Relaxed structures: PbHf0.5Sn0.5O3/LaGa0.5In0.5O3 on LaGa0.5In0.5O3(001)

Each layer is strained to the substrate's lattice, and an alloy is one ordered cell. In a superlattice, the layers' middles were held while the interfaces relaxed.

Bulk PbHf0.5Sn0.5O3, strained in its (001) plane, started from a⁻a⁻c⁺ tilts (PbHf0.5Sn0.5O3), relaxed in r2SCAN:
{"group": "P2_1/c", "cell": {"a": 5.674, "b": 5.674, "c": 10.083, "beta": 124.24}, "sites": [["Hf", "2a", 0, 0, 0], ["O", "4e", 0.1853, 0.7068, 0.9761], ["O", "4e", 0.2713, 0.2088, 0.9772], ["O", "4e", 0.3018, 0.5065, 0.7504], ["Pb", "4e", 0.2536, 0.5157, 0.2504], ["Sn", "2d", 0.5, 0, 0.5]]}

Bulk PbHf0.5Sn0.5O3, strained in its (001) plane, started from a⁻a⁻c⁻ tilts (PbHf0.5Sn0.5O3), relaxed in r2SCAN:
{"group": "P-1", "cell": {"a": 5.674, "b": 5.674, "c": 5.772, "alpha": 119.23, "beta": 119.23, "gamma": 90.0}, "sites": [["Hf", "1a", 0, 0, 0], ["O", "2i", 0.2039, 0.2993, 0.0003], ["O", "2i", 0.2198, 0.2812, 0.5009], ["O", "2i", 0.3176, 0.8152, 0.0428], ["Pb", "2i", 0.2379, 0.7374, 0.4938], ["Sn", "1e", 0.5, 0.5, 0]]}

Bulk LaGa0.5In0.5O3, strained in its (001) plane, started from a⁻a⁻c⁻ tilts (LaGa0.5In0.5O3), relaxed in r2SCAN:
{"group": "P-1", "cell": {"a": 5.627, "b": 5.643, "c": 5.674, "alpha": 60.65, "beta": 60.56, "gamma": 60.46}, "sites": [["Ga", "1h", 0.5, 0.5, 0.5], ["In", "1a", 0, 0, 0], ["La", "2i", 0.2386, 0.2501, 0.2647], ["O", "2i", 0.1999, 0.3197, 0.6881], ["O", "2i", 0.212, 0.8039, 0.6763], ["O", "2i", 0.3593, 0.7369, 0.1613]]}

A superlattice of the two layers (5 Ga, 6 Hf, 6 In, 11 La, 72 O, 13 Pb and 7 Sn atoms), relaxed in r2SCAN:
120
Lattice="5.674 0 0 0 5.674 0 -0.0472 -0.1169 49.2479" pbc="T T T"
O 3.954 1.214 0.373
O 4.435 3.986 0.435
O 2.322 2.946 1.992
O 0.469 0.142 2.108
La 5.604 2.59 2.053
La 2.854 5.466 2.05
O 4.523 4.071 3.649
O 4.059 1.143 3.66
Ga 5.638 -0.002 4.032
In 2.816 2.844 4.07
O 1.09 1.607 4.439
O 1.564 4.552 4.417
La 0.012 3.063 6.033
O 5.107 5.528 5.958
La 2.738 0.225 6.055
O 3.32 2.691 6.137
O 1.187 1.708 7.648
O 1.661 4.445 7.635
In 5.612 0 8.041
Ga 2.775 2.837 8.041
O 3.89 1.229 8.447
O 4.364 3.966 8.434
O 2.236 2.983 9.969
La 2.817 5.448 10.042
O 0.447 0.146 10.133
La 5.54 2.611 10.06
O 3.993 1.129 11.668
O 4.468 4.066 11.656
Ga 5.582 0 12.061
In 2.745 2.837 12.061
O 1.022 1.608 12.467
O 1.496 4.545 12.454
O 5.043 5.528 13.989
La 2.673 0.226 14.08
La 5.623 3.063 14.063
O 3.253 2.691 14.154
O 1.122 1.708 15.685
O 1.604 4.442 15.679
In 5.55 -0.002 16.08
Ga 2.719 2.827 16.081
O 3.821 1.215 16.485
O 4.306 3.959 16.479
O 2.197 2.966 18.005
La 5.491 2.611 18.111
La 2.755 5.422 18.087
O 0.381 0.13 18.164
O 3.947 1.111 19.717
O 4.407 4.054 19.769
Ga 5.541 0.005 20.104
In 2.677 2.774 20.101
O 0.885 1.666 20.422
O 1.408 4.5 20.42
Pb 2.661 0.019 22.032
La 5.558 3.069 22.053
O 5.192 5.557 22.138
O 3.143 2.94 22.195
O 1.008 1.729 23.902
O 1.453 4.459 23.938
Hf 5.499 0.063 24.189
Sn 2.699 2.861 24.211
O 3.873 1.233 24.443
O 4.347 4.041 24.434
O 0.144 0.004 26.29
Pb 2.658 0.009 26.312
O 2.414 2.819 26.281
Pb 5.545 2.892 26.297
O 3.882 4.486 28.177
O 4.369 1.637 28.3
Sn 5.546 -0.015 28.368
Hf 2.683 2.819 28.37
O 1.542 1.126 28.536
O 0.995 3.968 28.476
Pb 5.478 2.855 30.439
O 2.902 2.956 30.463
O 5.343 5.498 30.456
Pb 2.762 5.598 30.497
O 1.047 1.636 32.37
Hf 5.552 -0.045 32.549
O 3.854 1.111 32.548
Sn 2.715 2.792 32.549
O 1.575 4.473 32.55
O 4.382 3.948 32.728
Pb 2.67 -0.003 34.611
O 0.061 0.12 34.64
O 2.55 2.609 34.632
Pb 5.615 2.732 34.662
O 3.903 4.455 36.545
Sn 5.57 -0.063 36.724
O 4.431 1.618 36.725
Hf 2.733 2.774 36.724
O 1.036 3.93 36.722
O 1.564 1.093 36.903
Pb 5.526 2.816 38.785
O 2.917 2.939 38.815
O 5.406 5.428 38.807
Pb 2.797 5.551 38.837
O 1.083 1.6 40.701
Hf 5.59 -0.08 40.889
O 3.896 1.082 40.899
Sn 2.747 2.757 40.886
O 1.615 4.442 40.867
O 4.415 3.914 41.066
Pb 2.703 -0.049 42.933
O 0.122 0.049 42.966
O 2.556 2.596 42.957
Pb -0.032 2.709 42.989
O 3.941 4.399 44.814
Sn 5.589 -0.099 45.041
O 4.454 1.578 44.962
Hf 2.772 2.731 45.033
O 1.099 3.923 45.1
O 1.559 1.089 45.231
O 3.049 2.833 47.135
Pb 5.584 2.765 47.062
O 5.278 5.402 47.086
Pb 2.826 5.51 47.124
O 1.018 1.699 49.017
O 1.776 4.495 49.056
Sn 2.745 2.715 49.19
In -0.04 5.532 49.196
